Relaxed structures: Li4CuNCl2

Films of Li4CuNCl2 with (100) faces were cut to different thicknesses. Each has the bulk's composition, and bare surfaces. Indices refer to the conventional cell of the ordered crystal (Immm). The in-plane lattice was held at the bulk's, and all atoms relaxed.

Li4CuNCl2 (Immm), relaxed in r2SCAN+D3(BJ):
{"group": "Immm", "cell": {"a": 3.607, "b": 5.846, "c": 11.442}, "sites": [["Cl", "4j", 0, 0.5, 0.1843], ["Cu", "2a", 0, 0, 0], ["Li", "8l", 0, 0.2742, 0.3722], ["N", "2b", 0, 0.5, 0.5]]}

The (100) surface of Li4CuNCl2 (Immm), 3.6 Å film, relaxed in r2SCAN:
16
Lattice="11.6218 0 0 0 5.9245 0 0 0 14.7981" pbc="T T F"
Cu 5.811 2.962 4.959
Cl 2.989 0 6.403
Cl 8.633 0 6.403
N 5.811 2.962 6.693
Li 4.358 1.74 6.972
Li 7.264 1.74 6.972
Li 4.358 4.184 6.972
Li 7.264 4.184 6.972
Li 1.453 1.222 7.826
Li 10.169 1.222 7.826
Li 1.453 4.703 7.826
Li 10.169 4.703 7.826
N 0 0 8.105
Cl 2.822 2.962 8.395
Cl 8.8 2.962 8.395
Cu 0 0 9.839

The (100) surface of Li4CuNCl2 (Immm), 3.6 Å film, relaxed in PBEsol:
16
Lattice="11.5704 0 0 0 5.8892 0 0 0 14.7981" pbc="T T F"
Cu 5.785 2.945 4.969
Cl 2.962 0 6.398
Cl 8.608 0 6.398
N 5.785 2.945 6.704
Li 4.336 1.722 6.973
Li 7.235 1.722 6.973
Li 4.336 4.167 6.973
Li 7.235 4.167 6.973
Li 1.45 1.222 7.825
Li 10.121 1.222 7.825
Li 1.45 4.667 7.825
Li 10.121 4.667 7.825
N 0 0 8.094
Cl 2.823 2.945 8.4
Cl 8.747 2.945 8.4
Cu 0 0 9.829

The (100) surface of Li4CuNCl2 (Immm), 3.6 Å film, relaxed in r2SCAN+D3(BJ):
16
Lattice="11.443 0 0 0 5.8456 0 0 0 14.7981" pbc="T T F"
Cu 5.721 2.923 4.905
Cl 2.89 0 6.359
Cl 8.553 0 6.359
N 5.721 2.923 6.638
Li 4.283 1.706 6.939
Li 7.16 1.706 6.939
Li 4.283 4.14 6.939
Li 7.16 4.14 6.939
Li 1.439 1.217 7.86
Li 10.004 1.217 7.86
Li 1.439 4.629 7.86
Li 10.004 4.629 7.86
N 0 0 8.16
Cl 2.831 2.923 8.439
Cl 8.611 2.923 8.439
Cu 0 0 9.893

The (100) surface of Li4CuNCl2 (Immm), 5.4 Å film, relaxed in r2SCAN:
24
Lattice="11.6218 0 0 0 5.9245 0 0 0 16.5963" pbc="T T F"
N 0 0 6.491
Cl 3.614 0 6.505
Cl 8.008 0 6.505
Cu 5.811 2.962 6.522
Li 1.493 1.2 6.586
Li 10.128 1.2 6.586
Li 1.493 4.724 6.586
Li 10.128 4.724 6.586
Cu 0 0 8.298
Li 4.277 1.552 8.298
Li 7.345 1.552 8.298
Cl 2.158 2.962 8.298
N 5.811 2.962 8.298
Cl 9.464 2.962 8.298
Li 4.277 4.373 8.298
Li 7.345 4.373 8.298
Li 1.493 1.2 10.01
Li 10.128 1.2 10.01
Li 1.493 4.724 10.01
Li 10.128 4.724 10.01
N 0 0 10.105
Cl 3.614 0 10.092
Cl 8.008 0 10.092
Cu 5.811 2.962 10.074

The (100) surface of Li4CuNCl2 (Immm), 5.4 Å film, relaxed in PBEsol:
24
Lattice="11.5704 0 0 0 5.8892 0 0 0 16.5963" pbc="T T F"
N 0 0 6.5
Cl 3.585 0 6.514
Cl 7.985 0 6.514
Cu 5.785 2.945 6.529
Li 1.497 1.201 6.6
Li 10.074 1.201 6.6
Li 1.497 4.688 6.6
Li 10.074 4.688 6.6
Cu 0 0 8.298
Li 4.259 1.538 8.298
Li 7.311 1.538 8.298
Cl 2.135 2.945 8.298
N 5.785 2.945 8.298
Cl 9.435 2.945 8.298
Li 4.259 4.351 8.298
Li 7.311 4.351 8.298
Li 1.497 1.201 9.996
Li 10.074 1.201 9.996
Li 1.497 4.688 9.996
Li 10.074 4.688 9.996
N 0 0 10.096
Cl 3.585 0 10.082
Cl 7.985 0 10.082
Cu 5.785 2.945 10.067

The (100) surface of Li4CuNCl2 (Immm), 5.4 Å film, relaxed in r2SCAN+D3(BJ):
24
Lattice="11.443 0 0 0 5.8456 0 0 0 16.5963" pbc="T T F"
N 0 0 6.489
Cl 3.596 0 6.493
Cl 7.847 0 6.493
Cu 5.721 2.923 6.519
Li 1.482 1.2 6.581
Li 9.961 1.2 6.581
Li 1.482 4.646 6.581
Li 9.961 4.646 6.581
Cu 0 0 8.298
Li 4.213 1.525 8.298
Li 7.23 1.525 8.298
Cl 2.116 2.923 8.298
N 5.721 2.923 8.298
Cl 9.327 2.923 8.298
Li 4.213 4.321 8.298
Li 7.23 4.321 8.298
Li 1.482 1.2 10.016
Li 9.961 1.2 10.016
Li 1.482 4.646 10.016
Li 9.961 4.646 10.016
N 0 0 10.107
Cl 3.596 0 10.103
Cl 7.847 0 10.103
Cu 5.721 2.923 10.078

The (100) surface of Li4CuNCl2 (Immm), 7.2 Å film, relaxed in r2SCAN:
32
Lattice="11.6218 0 0 0 5.9245 0 0 0 18.3944" pbc="T T F"
Cu 5.811 2.962 6.174
Cl 3.537 0 6.462
Cl 8.085 0 6.462
N 0 0 6.832
Li 1.459 1.209 6.798
Li 10.162 1.209 6.798
Li 1.459 4.715 6.798
Li 10.162 4.715 6.798
N 5.811 2.962 7.922
Li 4.309 1.619 8.048
Li 7.313 1.619 8.048
Li 4.309 4.306 8.048
Li 7.313 4.306 8.048
Cl 2.189 2.962 8.263
Cl 9.433 2.962 8.263
Cu 0 0 8.629
Cu 5.811 2.962 9.766
Cl 3.622 0 10.131
Cl 8 0 10.131
Li 1.502 1.343 10.346
Li 10.12 1.343 10.346
Li 1.502 4.581 10.346
Li 10.12 4.581 10.346
N 0 0 10.473
Li 4.352 1.753 11.596
Li 7.27 1.753 11.596
N 5.811 2.962 11.563
Li 4.352 4.172 11.596
Li 7.27 4.172 11.596
Cl 2.274 2.962 11.932
Cl 9.348 2.962 11.932
Cu 0 0 12.221

The (100) surface of Li4CuNCl2 (Immm), 7.2 Å film, relaxed in PBEsol:
32
Lattice="11.5704 0 0 0 5.8892 0 0 0 18.3944" pbc="T T F"
Cu 5.785 2.945 6.204
Cl 3.52 0 6.476
Cl 8.05 0 6.476
N 0 0 6.825
Li 1.46 1.209 6.808
Li 10.111 1.209 6.808
Li 1.46 4.68 6.808
Li 10.111 4.68 6.808
N 5.785 2.945 7.945
Li 4.286 1.6 8.068
Li 7.284 1.6 8.068
Li 4.286 4.289 8.068
Li 7.284 4.289 8.068
Cl 2.177 2.945 8.283
Cl 9.393 2.945 8.283
Cu 0 0 8.618
Cu 5.785 2.945 9.777
Cl 3.608 0 10.111
Cl 7.962 0 10.111
Li 1.499 1.345 10.326
Li 10.071 1.345 10.326
Li 1.499 4.545 10.326
Li 10.071 4.545 10.326
N 0 0 10.45
Li 4.325 1.735 11.586
Li 7.245 1.735 11.586
N 5.785 2.945 11.57
Li 4.325 4.154 11.586
Li 7.245 4.154 11.586
Cl 2.265 2.945 11.918
Cl 9.305 2.945 11.918
Cu 0 0 12.19

The (100) surface of Li4CuNCl2 (Immm), 7.2 Å film, relaxed in r2SCAN+D3(BJ):
32
Lattice="11.443 0 0 0 5.8456 0 0 0 18.3944" pbc="T T F"
Cu 5.721 2.923 6.22
Cl 3.523 0 6.455
Cl 7.92 0 6.455
N 0 0 6.785
Li 1.454 1.205 6.766
Li 9.989 1.205 6.766
Li 1.454 4.64 6.766
Li 9.989 4.64 6.766
N 5.721 2.923 7.969
Li 4.239 1.582 8.094
Li 7.204 1.582 8.094
Li 4.239 4.264 8.094
Li 7.204 4.264 8.094
Cl 2.13 2.923 8.288
Cl 9.313 2.923 8.288
Cu 0 0 8.584
Cu 5.721 2.923 9.811
Cl 3.591 0 10.106
Cl 7.852 0 10.106
Li 1.482 1.341 10.3
Li 9.961 1.341 10.3
Li 1.482 4.505 10.3
Li 9.961 4.505 10.3
N 0 0 10.425
Li 4.268 1.717 11.629
Li 7.175 1.717 11.629
N 5.721 2.923 11.61
Li 4.268 4.128 11.629
Li 7.175 4.128 11.629
Cl 2.198 2.923 11.939
Cl 9.245 2.923 11.939
Cu 0 0 12.175

The (100) surface of Li4CuNCl2 (Immm), 9.0 Å film, relaxed in r2SCAN+D3(BJ):
40
Lattice="11.443 0 0 0 5.8456 0 0 0 20.1925" pbc="T T F"
N 0 0 6.493
Cl 3.595 0 6.503
Cl 7.848 0 6.503
Cu 5.721 2.923 6.501
Li 1.472 1.203 6.579
Li 9.971 1.203 6.579
Li 1.472 4.643 6.579
Li 9.971 4.643 6.579
Li 4.232 1.561 8.24
Li 7.211 1.561 8.24
Cl 2.128 2.923 8.243
Cl 9.315 2.923 8.243
Li 4.232 4.284 8.24
Li 7.211 4.284 8.24
Cu 0 0 8.296
N 5.721 2.923 8.271
N 0 0 10.096
Cl 3.649 0 10.096
Cl 7.794 0 10.096
Li 1.463 1.311 10.096
Li 9.98 1.311 10.096
Cu 5.721 2.923 10.096
Li 1.463 4.534 10.096
Li 9.98 4.534 10.096
Cu 0 0 11.896
Cl 2.128 2.923 11.95
N 5.721 2.923 11.921
Cl 9.315 2.923 11.95
Li 4.232 1.561 11.953
Li 7.211 1.561 11.953
Li 4.232 4.284 11.953
Li 7.211 4.284 11.953
Li 1.472 1.203 13.613
Li 9.971 1.203 13.613
Li 1.472 4.643 13.613
Li 9.971 4.643 13.613
N 0 0 13.699
Cl 3.595 0 13.689
Cl 7.848 0 13.689
Cu 5.721 2.923 13.692
